Relaxed point defects in SiC (P63mc)

Each is one defect in a periodic cell, named by the atoms that it adds and removes. Nearby atoms may have rearranged, and its site needn't be the most stable one. Unless it was free, the lattice is the bulk crystal's, which may come from another functional.

B in place of one Si atom (BC54Si53, charge -1), loosely relaxed in r2SCAN:
108
Lattice="9.2355 0 0 4.6177 7.9982 0 0 0 15.1058" pbc="T T T"
Si 1.517 2.628 -0.001
Si 9.231 5.328 -0.002
Si 6.134 5.363 -0.001
C 9.235 1.665 0.584
C 3.08 1.778 0.627
C 6.153 1.776 0.626
C 4.615 4.44 0.627
C 7.691 4.44 0.618
C 10.775 4.44 0.619
C 9.233 7.111 0.619
C 6.063 7.165 0.585
C 12.402 7.161 0.584
Si 3.078 1.778 2.509
Si 6.161 1.778 2.507
Si 9.238 1.755 2.467
Si 4.62 4.448 2.508
Si 7.698 4.445 2.5
Si 10.776 4.444 2.5
Si 6.139 7.123 2.468
Si 9.237 7.111 2.501
Si 12.335 7.123 2.468
C 1.544 0.892 3.139
C 4.622 0.893 3.14
C 7.701 0.893 3.138
C 9.24 3.549 3.122
C 3.083 3.559 3.14
C 6.162 3.558 3.14
C 4.622 6.225 3.138
C 7.693 6.229 3.123
C 10.786 6.229 3.123
Si 1.544 0.894 5.019
Si 4.625 0.894 5.024
Si 7.706 0.894 5.019
Si 3.085 3.562 5.025
Si 6.165 3.562 5.024
Si 9.243 3.556 5.013
Si 4.625 6.23 5.019
Si 7.699 6.23 5.012
Si 10.786 6.23 5.013
C 9.245 5.341 5.645
C 0.01 0.009 5.656
C 3.088 0.009 5.654
C 6.168 0.009 5.654
C 1.549 2.674 5.654
C 4.628 2.675 5.654
C 7.707 2.674 5.653
C 3.089 5.343 5.653
C 6.167 5.342 5.654
Si 3.084 0.006 7.549
Si 6.165 0.006 7.549
Si 1.545 2.671 7.549
Si 4.624 2.672 7.548
Si 7.703 2.671 7.548
Si 3.085 5.339 7.549
Si 6.163 5.339 7.549
Si 9.242 5.338 7.549
Si 0.006 0.006 7.55
C 1.543 0.892 8.184
C 4.622 0.892 8.18
C 7.701 0.892 8.184
C 3.083 3.559 8.18
C 6.161 3.558 8.18
C 9.239 3.556 8.184
C 4.622 6.225 8.184
C 7.699 6.225 8.184
C 10.78 6.225 8.184
Si 1.536 0.887 10.081
Si 4.618 0.888 10.073
Si 7.7 0.886 10.08
Si 9.236 3.55 10.082
Si 3.078 3.555 10.073
Si 6.157 3.555 10.073
Si 4.617 6.225 10.081
Si 7.692 6.223 10.082
Si 10.779 6.223 10.082
C 3.077 1.776 10.695
C 6.155 1.776 10.694
C 9.233 1.769 10.712
C 4.615 4.441 10.694
C 7.693 4.441 10.698
C 10.773 4.441 10.698
C 6.149 7.111 10.712
C 9.233 7.108 10.698
C 12.316 7.11 10.713
Si 9.231 1.742 12.628
Si 3.072 1.772 12.591
Si 6.154 1.772 12.591
Si 4.613 4.442 12.591
Si 7.688 4.437 12.594
Si 10.772 4.437 12.594
Si 6.125 7.121 12.628
Si 9.229 7.109 12.594
Si 12.334 7.12 12.629
C 4.61 2.66 13.207
C 7.687 2.658 13.208
C 10.769 2.658 13.208
C 6.147 5.324 13.208
C 9.227 5.325 13.207
C 12.307 5.323 13.207
C 7.688 7.993 13.208
C 10.765 7.993 13.207
C 13.844 7.991 13.328
Si 7.712 2.629 15.104
Si 4.614 2.663 15.103
Si 12.327 5.361 15.104
Si 7.654 7.996 15.104
Si 10.807 7.994 15.103
B 13.845 7.993 15.104

B in place of one Si atom (BC54Si53, charge +1), loosely relaxed in r2SCAN:
108
Lattice="9.2355 0 0 4.6177 7.9982 0 0 0 15.1058" pbc="T T T"
C 9.222 1.648 0.587
C 3.068 1.771 0.636
C 6.148 1.775 0.634
C 4.613 4.435 0.633
C 7.689 4.438 0.623
C 10.768 4.438 0.625
C 9.227 7.105 0.627
C 12.382 7.146 0.599
C 6.043 7.158 0.59
Si 3.084 1.782 2.524
Si 6.165 1.783 2.521
Si 9.246 1.757 2.484
Si 4.626 4.449 2.521
Si 7.702 4.448 2.509
Si 10.785 4.447 2.512
Si 6.145 7.13 2.485
Si 9.243 7.119 2.513
Si 12.345 7.129 2.489
C 1.546 0.893 3.145
C 4.624 0.894 3.144
C 7.701 0.894 3.144
C 9.241 3.548 3.123
C 3.085 3.559 3.144
C 6.165 3.56 3.143
C 4.624 6.223 3.144
C 7.694 6.229 3.124
C 10.787 6.228 3.127
Si 1.548 0.896 5.033
Si 4.629 0.896 5.036
Si 7.71 0.896 5.034
Si 3.09 3.564 5.036
Si 6.169 3.564 5.035
Si 9.248 3.558 5.024
Si 4.63 6.232 5.034
Si 7.703 6.233 5.025
Si 10.792 6.233 5.027
C 9.248 5.342 5.645
C 0.013 0.01 5.659
C 3.091 0.01 5.655
C 6.17 0.01 5.656
C 1.552 2.675 5.654
C 4.631 2.676 5.654
C 7.71 2.676 5.654
C 3.092 5.343 5.656
C 6.17 5.343 5.655
Si 1.546 2.671 7.55
Si 4.625 2.672 7.548
Si 7.704 2.671 7.549
Si 0.007 0.006 7.552
Si 3.085 0.006 7.55
Si 6.166 0.007 7.551
Si 3.087 5.339 7.551
Si 6.164 5.339 7.551
Si 9.243 5.338 7.551
C 1.542 0.892 8.184
C 4.622 0.892 8.179
C 7.701 0.892 8.184
C 3.083 3.558 8.178
C 6.161 3.558 8.178
C 9.24 3.556 8.183
C 4.622 6.225 8.184
C 7.699 6.226 8.184
C 10.781 6.226 8.184
Si 1.533 0.886 10.07
Si 4.615 0.887 10.062
Si 7.695 0.887 10.069
Si 9.231 3.55 10.071
Si 3.076 3.553 10.061
Si 6.155 3.553 10.061
Si 4.616 6.22 10.069
Si 7.69 6.219 10.072
Si 10.775 6.22 10.072
C 3.073 1.775 10.693
C 6.151 1.775 10.693
C 9.23 1.767 10.713
C 4.613 4.438 10.692
C 7.691 4.44 10.696
C 10.771 4.439 10.698
C 6.145 7.111 10.714
C 9.231 7.108 10.698
C 12.318 7.112 10.715
Si 9.212 1.746 12.606
Si 3.059 1.765 12.571
Si 6.14 1.768 12.571
Si 4.602 4.431 12.572
Si 7.679 4.431 12.576
Si 10.757 4.434 12.576
Si 6.118 7.099 12.608
Si 9.219 7.094 12.576
Si 12.317 7.108 12.607
C 4.602 2.656 13.211
C 7.678 2.659 13.208
C 10.765 2.657 13.214
C 6.142 5.317 13.209
C 9.222 5.323 13.209
C 12.306 5.321 13.21
C 7.683 7.993 13.213
C 10.762 7.995 13.211
C 9.232 0 13.349
B 0.053 0.042 15.06
Si 3.051 0.01 15.092
Si 6.193 0.014 15.091
Si 1.531 2.642 15.092
Si 7.711 2.642 15.091
Si 4.62 2.668 15.096
Si 9.235 5.332 15.095
Si 3.108 5.356 15.091
Si 6.142 5.359 15.093

B in place of one Si atom (BC54Si53, atomic moments summing to 0.6 μB), loosely relaxed in r2SCAN:
108
Lattice="9.2355 0 0 4.6177 7.9982 0 0 0 15.1058" pbc="T T T"
C 9.229 1.658 0.582
C 3.075 1.775 0.629
C 6.152 1.778 0.628
C 4.616 4.439 0.627
C 7.692 4.44 0.618
C 10.774 4.439 0.618
C 9.232 7.109 0.619
C 6.053 7.16 0.584
C 12.396 7.155 0.587
Si 3.081 1.78 2.516
Si 6.164 1.781 2.514
Si 9.241 1.757 2.475
Si 4.623 4.449 2.513
Si 7.701 4.447 2.504
Si 10.781 4.447 2.504
Si 6.142 7.126 2.475
Si 9.24 7.116 2.505
Si 12.339 7.126 2.477
C 1.545 0.893 3.137
C 4.624 0.894 3.139
C 7.702 0.893 3.137
C 9.243 3.55 3.118
C 3.085 3.56 3.138
C 6.164 3.56 3.138
C 4.624 6.225 3.137
C 7.695 6.231 3.119
C 10.788 6.23 3.121
Si 1.546 0.895 5.023
Si 4.627 0.896 5.028
Si 7.708 0.896 5.023
Si 3.087 3.562 5.027
Si 6.168 3.563 5.027
Si 9.245 3.557 5.015
Si 4.628 6.231 5.023
Si 7.701 6.231 5.015
Si 10.789 6.232 5.017
C 9.247 5.342 5.64
C 0.012 0.01 5.653
C 3.089 0.01 5.65
C 6.17 0.01 5.651
C 1.55 2.675 5.65
C 4.63 2.677 5.651
C 7.709 2.676 5.652
C 3.091 5.343 5.65
C 6.169 5.343 5.65
Si 0.007 0.007 7.547
Si 3.085 0.006 7.545
Si 6.165 0.006 7.546
Si 1.546 2.672 7.545
Si 4.625 2.673 7.544
Si 7.705 2.672 7.547
Si 3.086 5.339 7.545
Si 6.164 5.339 7.545
Si 9.243 5.339 7.544
C 1.543 0.892 8.18
C 4.622 0.893 8.176
C 7.701 0.892 8.18
C 3.083 3.559 8.176
C 6.161 3.559 8.175
C 9.241 3.558 8.181
C 4.622 6.226 8.179
C 7.699 6.226 8.18
C 10.781 6.226 8.181
Si 1.536 0.887 10.07
Si 4.617 0.889 10.063
Si 7.698 0.889 10.07
Si 3.078 3.555 10.064
Si 6.157 3.555 10.063
Si 9.234 3.551 10.073
Si 4.618 6.223 10.069
Si 7.691 6.222 10.072
Si 10.778 6.223 10.073
C 3.075 1.775 10.691
C 6.153 1.776 10.69
C 9.233 1.768 10.709
C 4.615 4.441 10.69
C 7.693 4.442 10.694
C 10.773 4.442 10.693
C 6.147 7.112 10.71
C 9.233 7.109 10.694
C 12.319 7.113 10.71
Si 9.221 1.747 12.612
Si 3.067 1.77 12.577
Si 6.148 1.771 12.577
Si 4.609 4.437 12.577
Si 7.685 4.436 12.581
Si 10.766 4.437 12.58
Si 6.124 7.11 12.613
Si 9.226 7.102 12.58
Si 12.326 7.114 12.612
C 4.607 2.658 13.206
C 7.683 2.661 13.205
C 10.768 2.659 13.206
C 3.073 5.324 13.205
C 6.147 5.321 13.205
C 9.226 5.326 13.205
C 7.688 7.994 13.207
C 10.766 7.996 13.206
C 13.849 7.997 13.336
B 0.024 0.022 15.071
Si 3.044 0.006 15.093
Si 6.193 0.01 15.093
Si 1.525 2.636 15.092
Si 7.713 2.639 15.094
Si 4.618 2.668 15.096
Si 9.235 5.331 15.096
Si 3.102 5.359 15.093
Si 6.141 5.36 15.094

B in place of one C atom (BC113Si114, charge -1), relaxed in r2SCAN:
228
Lattice="10.7747 7.9982 0 -1.5392 13.3303 0 3.0785 0 15.1058" pbc="T T T"
Si 0.001 5.327 0
Si 3.082 5.341 -0.001
Si 1.542 7.994 -0.001
Si 4.619 8.003 -0.001
Si 7.699 8.002 -0.001
Si 0.005 10.657 -0.001
Si 3.072 10.664 -0.001
Si 1.533 13.332 -0.001
B 0 1.778 0.626
C 4.621 4.444 0.627
C 1.557 4.469 0.627
C 0.001 7.11 0.628
C 3.086 7.116 0.629
C 6.155 7.11 0.628
C 9.22 7.082 0.626
C 1.54 9.766 0.629
C 4.608 9.779 0.629
C 7.664 9.778 0.626
C 0.013 12.413 0.627
C 3.078 12.44 0.628
C 6.154 12.445 0.627
C 9.219 12.469 0.627
C 1.571 15.108 0.627
C 4.626 15.106 0.628
C 7.693 15.116 0.628
C 6.151 17.767 0.628
C 9.234 17.77 0.627
Si 1.535 4.442 2.513
Si 4.615 4.442 2.514
Si 0.001 7.109 2.515
Si 3.079 7.11 2.516
Si 6.157 7.11 2.515
Si 9.234 7.115 2.511
Si 1.539 9.776 2.516
Si 4.617 9.776 2.515
Si 7.7 9.773 2.511
Si 10.775 9.776 2.536
Si 0 12.447 2.512
Si 3.077 12.442 2.515
Si 6.159 12.441 2.513
Si 9.241 12.44 2.512
Si 1.535 15.104 2.513
Si 4.618 15.106 2.515
Si 7.697 15.109 2.515
Si 6.155 17.774 2.515
Si 9.235 17.777 2.513
C 3.078 3.554 3.143
C 1.541 6.224 3.144
C 4.618 6.22 3.143
C 7.694 6.219 3.144
C -0.001 8.887 3.143
C 3.079 8.887 3.144
C 6.154 8.887 3.144
C 1.541 11.551 3.145
C 4.619 11.554 3.143
C 7.697 11.553 3.141
C 3.081 14.218 3.145
C 6.158 14.219 3.143
C 9.236 14.222 3.144
C 4.617 16.884 3.144
C 7.695 16.886 3.143
C 9.235 19.552 3.142
C 1.553 0.88 3.171
C 9.221 8.879 3.17
C 10.775 11.569 3.171
Si 1.545 0.886 5.039
Si 3.077 3.554 5.029
Si 1.54 6.222 5.03
Si 4.618 6.222 5.03
Si 7.695 6.222 5.03
Si 0.001 8.889 5.03
Si 3.079 8.889 5.03
Si 6.158 8.888 5.029
Si 9.231 8.884 5.037
Si 1.54 11.554 5.031
Si 4.62 11.554 5.03
Si 7.701 11.552 5.027
Si 10.777 11.56 5.039
Si 3.079 14.218 5.031
Si 6.16 14.218 5.03
Si 9.239 14.22 5.03
Si 4.617 16.885 5.031
Si 7.697 16.886 5.029
Si 9.235 19.555 5.028
C 1.541 2.667 5.663
C 4.618 2.666 5.657
C 3.08 5.333 5.656
C 6.157 5.332 5.656
C 1.541 8.001 5.656
C 4.618 8 5.655
C 7.691 7.996 5.665
C 10.775 7.998 5.662
C -0.001 10.665 5.656
C 3.08 10.665 5.656
C 6.159 10.666 5.655
C 9.237 10.665 5.662
C 1.546 13.328 5.667
C 4.621 13.331 5.656
C 7.699 13.33 5.655
C 10.777 13.338 5.666
C 6.158 15.996 5.655
C 9.236 15.998 5.656
C 7.696 18.663 5.655
Si 3.08 5.332 7.549
Si 6.156 5.331 7.548
Si 1.54 8 7.548
Si 4.618 8 7.548
Si 3.079 10.666 7.549
Si 6.159 10.665 7.548
Si 4.618 13.331 7.549
Si 7.699 13.329 7.548
Si 6.156 15.995 7.548
Si 9.236 15.997 7.549
Si 7.695 18.661 7.548
Si 10.774 18.663 7.549
Si 1.542 2.666 7.553
Si 4.618 2.666 7.55
Si 7.694 7.996 7.552
Si 10.775 7.997 7.552
Si 9.237 10.664 7.551
Si 1.542 13.33 7.555
Si 10.777 13.333 7.553
C 3.08 3.556 8.183
C 6.158 3.555 8.18
C 1.542 6.225 8.181
C 4.618 6.224 8.179
C 7.695 6.219 8.182
C 3.079 8.889 8.181
C 6.156 8.889 8.182
C 9.233 8.885 8.181
C 12.315 8.886 8.184
C 1.539 11.551 8.183
C 4.62 11.553 8.179
C 7.697 11.553 8.182
C 10.776 11.554 8.183
C 3.081 14.22 8.184
C 6.16 14.218 8.179
C 9.236 14.22 8.182
C 7.696 16.884 8.18
C 10.775 16.886 8.181
C 9.233 19.549 8.18
Si 3.08 3.553 10.072
Si 6.155 3.553 10.069
Si 1.541 6.223 10.068
Si 4.617 6.222 10.067
Si 7.694 6.22 10.07
Si 3.079 8.889 10.069
Si 6.157 8.888 10.068
Si 9.234 8.885 10.068
Si 12.316 8.888 10.073
Si 1.539 11.555 10.07
Si 4.619 11.553 10.067
Si 7.697 11.552 10.07
Si 10.778 11.552 10.07
Si 3.077 14.22 10.073
Si 6.158 14.217 10.067
Si 9.237 14.219 10.069
Si 7.695 16.883 10.069
Si 10.774 16.886 10.069
Si 9.233 19.55 10.068
C 3.079 1.778 10.701
C 4.619 4.449 10.69
C 7.695 4.442 10.695
C 3.079 7.113 10.696
C 6.156 7.111 10.695
C 9.233 7.108 10.696
C 1.539 9.776 10.695
C 4.618 9.776 10.695
C 7.695 9.775 10.696
C 10.77 9.773 10.69
C 3.082 12.439 10.69
C 6.158 12.44 10.696
C 9.236 12.441 10.695
C 12.315 12.447 10.69
C 4.623 15.105 10.69
C 7.697 15.106 10.694
C 10.776 15.11 10.694
C 9.233 17.772 10.694
C 10.769 20.437 10.69
Si 3.078 1.777 12.606
Si 4.622 4.443 12.58
Si 7.696 4.443 12.585
Si 3.079 7.106 12.586
Si 6.159 7.109 12.585
Si 9.238 7.111 12.586
Si 1.538 9.775 12.585
Si 4.615 9.773 12.585
Si 7.694 9.777 12.585
Si 10.772 9.779 12.58
Si 3.075 12.438 12.58
Si 6.153 12.443 12.586
Si 9.234 12.442 12.585
Si 12.311 12.442 12.58
Si 4.619 15.109 12.58
Si 7.696 15.107 12.584
Si 10.774 15.108 12.584
Si 9.234 17.773 12.584
Si 10.775 20.436 12.58
C 4.636 2.676 13.186
C 3.079 5.33 13.208
C 6.16 5.335 13.208
C 9.235 5.332 13.209
C 4.619 7.996 13.209
C 7.696 8 13.209
C 10.775 8 13.207
C 3.078 10.659 13.208
C 6.153 10.664 13.209
C 9.229 10.665 13.208
C 12.295 10.676 13.186
C 1.537 13.308 13.186
C 4.614 13.33 13.207
C 7.694 13.33 13.209
C 10.771 13.334 13.207
C 6.161 15.996 13.208
C 9.234 15.996 13.208
C 12.314 15.995 13.208
C 10.771 18.657 13.207
Si 4.637 2.677 15.096
Si 9.235 5.334 15.104
Si 9.225 10.664 15.104
Si 12.295 10.676 15.096
Si 7.694 13.33 15.104
Si 10.772 13.34 15.104
Si 6.166 15.994 15.104
Si 9.235 15.996 15.103
Si 12.315 15.995 15.103
Si 10.767 18.656 15.104
Si 12.313 21.307 15.096

B in place of one C atom (BC113Si114, charge +1), loosely relaxed in r2SCAN:
228
Lattice="10.7747 7.9982 0 -1.5392 13.3303 0 3.0785 0 15.1058" pbc="T T T"
C 1.519 4.43 0.64
C 4.612 4.438 0.633
C -0.001 7.109 0.631
C 3.073 7.1 0.633
C 6.157 7.109 0.63
C 9.233 7.12 0.635
C 1.545 9.766 0.631
C 4.605 9.768 0.632
C 7.659 9.778 0.633
C 0.024 12.414 0.629
C 3.086 12.438 0.631
C 6.15 12.444 0.63
C 9.209 12.477 0.632
C 1.552 15.094 0.637
C 4.62 15.111 0.632
C 7.689 15.121 0.632
C 6.153 17.783 0.633
C 9.237 17.775 0.631
B -0.054 1.772 0.661
Si 1.535 4.436 2.533
Si 4.619 4.442 2.524
Si -0.001 7.106 2.52
Si 3.079 7.105 2.523
Si 6.162 7.113 2.519
Si 9.245 7.118 2.525
Si 1.541 9.773 2.521
Si 4.616 9.775 2.52
Si 7.698 9.778 2.52
Si 0.006 12.442 2.524
Si 3.081 12.44 2.521
Si 6.157 12.441 2.52
Si 9.234 12.443 2.523
Si 1.541 15.103 2.531
Si 4.622 15.108 2.522
Si 7.696 15.111 2.521
Si 6.161 17.777 2.523
Si 9.238 17.775 2.521
Si 10.787 9.783 2.582
C 3.079 3.552 3.149
C 1.539 6.219 3.148
C 4.62 6.22 3.145
C 7.698 6.223 3.147
C 0 8.885 3.146
C 3.078 8.883 3.147
C 6.154 8.887 3.148
C 1.544 11.55 3.148
C 4.619 11.552 3.146
C 7.696 11.554 3.148
C 3.084 14.218 3.148
C 6.159 14.219 3.147
C 4.619 16.886 3.146
C 7.697 16.888 3.147
C 9.239 19.554 3.147
C 1.555 0.88 3.183
C 9.215 8.881 3.18
C 10.771 11.574 3.188
C 9.234 14.222 3.15
Si 3.08 3.554 5.04
Si 1.539 6.221 5.039
Si 4.62 6.221 5.036
Si 7.699 6.223 5.038
Si 0 8.887 5.036
Si 3.079 8.886 5.036
Si 6.157 8.887 5.037
Si 1.543 11.552 5.038
Si 4.62 11.552 5.035
Si 7.698 11.553 5.038
Si 3.083 14.217 5.038
Si 6.16 14.219 5.036
Si 9.236 14.221 5.04
Si 4.621 16.885 5.036
Si 7.698 16.887 5.037
Si 9.238 19.553 5.038
Si 1.549 0.885 5.055
Si 9.232 8.887 5.057
Si 10.775 11.562 5.06
C 1.542 2.668 5.67
C 4.62 2.666 5.659
C 3.08 5.333 5.66
C 6.158 5.332 5.659
C 1.54 7.999 5.66
C 4.617 7.997 5.66
C 7.69 7.995 5.67
C 10.775 7.997 5.668
C 0.001 10.664 5.66
C 3.081 10.663 5.659
C 6.159 10.664 5.66
C 9.234 10.666 5.671
C 1.548 13.327 5.671
C 4.622 13.329 5.66
C 7.698 13.331 5.662
C 10.776 13.339 5.673
C 6.159 15.997 5.66
C 9.236 15.998 5.662
C 7.697 18.664 5.661
Si 1.539 2.667 7.559
Si 4.618 2.666 7.553
Si 3.079 5.334 7.553
Si 6.156 5.332 7.553
Si 1.538 8 7.553
Si 4.617 7.998 7.553
Si 7.693 7.996 7.559
Si 10.774 7.996 7.558
Si 3.079 10.663 7.551
Si 6.157 10.663 7.552
Si 9.234 10.664 7.56
Si 1.542 13.328 7.558
Si 4.619 13.328 7.552
Si 7.696 13.329 7.555
Si 10.773 13.335 7.56
Si 6.157 15.995 7.553
Si 9.233 15.997 7.555
Si 7.695 18.661 7.554
Si 10.774 18.661 7.553
C 3.08 3.557 8.184
C 6.157 3.555 8.184
C 1.54 6.224 8.184
C 4.618 6.222 8.185
C 7.695 6.219 8.187
C 3.079 8.887 8.184
C 6.155 8.886 8.187
C 9.232 8.885 8.186
C 12.315 8.886 8.186
C 1.54 11.55 8.184
C 4.619 11.551 8.181
C 7.695 11.552 8.186
C 10.774 11.555 8.186
C 3.081 14.219 8.184
C 6.157 14.219 8.184
C 9.233 14.22 8.188
C 7.694 16.885 8.186
C 10.774 16.885 8.185
C 9.234 19.549 8.184
Si 3.075 3.557 10.067
Si 6.157 3.554 10.069
Si 1.537 6.225 10.067
Si 4.616 6.224 10.069
Si 7.695 6.219 10.072
Si 3.077 8.888 10.069
Si 6.155 8.886 10.07
Si 9.231 8.885 10.069
Si 12.31 8.886 10.068
Si 4.619 11.55 10.064
Si 1.538 11.551 10.067
Si 7.695 11.552 10.07
Si 10.771 11.555 10.069
Si 3.078 14.216 10.067
Si 6.158 14.215 10.068
Si 9.233 14.22 10.072
Si 7.694 16.885 10.071
Si 10.772 16.885 10.07
Si 9.232 19.549 10.068
C 3.078 1.777 10.696
C 4.616 4.444 10.695
C 7.694 4.442 10.701
C 3.078 7.111 10.697
C 6.157 7.108 10.7
C 9.234 7.108 10.698
C 1.538 9.775 10.698
C 4.617 9.774 10.697
C 7.694 9.775 10.698
C 10.769 9.775 10.69
C 3.083 12.437 10.688
C 6.157 12.439 10.697
C 9.233 12.442 10.698
C 12.312 12.448 10.69
C 4.619 15.105 10.691
C 7.694 15.108 10.699
C 10.773 15.11 10.698
C 9.233 17.774 10.699
C 10.772 20.437 10.691
Si 3.061 1.777 12.58
Si 4.608 4.449 12.575
Si 7.692 4.441 12.583
Si 3.075 7.11 12.582
Si 6.153 7.11 12.583
Si 9.233 7.111 12.582
Si 1.538 9.775 12.581
Si 4.618 9.773 12.581
Si 7.691 9.775 12.582
Si 10.762 9.781 12.571
Si 3.085 12.432 12.566
Si 6.157 12.439 12.58
Si 9.231 12.444 12.583
Si 12.302 12.449 12.571
Si 4.622 15.097 12.57
Si 7.693 15.106 12.583
Si 10.771 15.11 12.582
Si 9.23 17.774 12.582
Si 10.767 20.436 12.571
C 4.628 2.664 13.194
C 3.073 5.331 13.207
C 6.153 5.328 13.213
C 9.232 5.333 13.211
C 4.616 7.995 13.21
C 7.695 7.997 13.211
C 10.776 8.003 13.205
C 3.081 10.658 13.208
C 6.155 10.663 13.21
C 9.228 10.666 13.21
C 12.292 10.678 13.18
C 1.546 13.307 13.179
C 4.619 13.326 13.205
C 7.694 13.331 13.21
C 10.768 13.337 13.209
C 6.155 15.994 13.213
C 9.233 15.999 13.211
C 12.312 15.997 13.21
C 10.774 18.661 13.211
Si 4.685 2.666 15.063
Si 3.066 5.331 15.097
Si 6.163 5.326 15.098
Si 9.237 5.336 15.1
Si 4.618 7.992 15.101
Si 7.699 7.995 15.1
Si 10.78 8.011 15.094
Si 3.091 10.646 15.1
Si 6.157 10.66 15.101
Si 9.219 10.668 15.1
Si 12.274 10.705 15.074
Si 1.591 13.283 15.055
Si 4.634 13.315 15.096
Si 7.699 13.33 15.101
Si 10.762 13.346 15.102
Si 6.174 15.996 15.099
Si 9.239 16.002 15.099
Si 12.313 15.995 15.102
Si 10.783 18.659 15.097
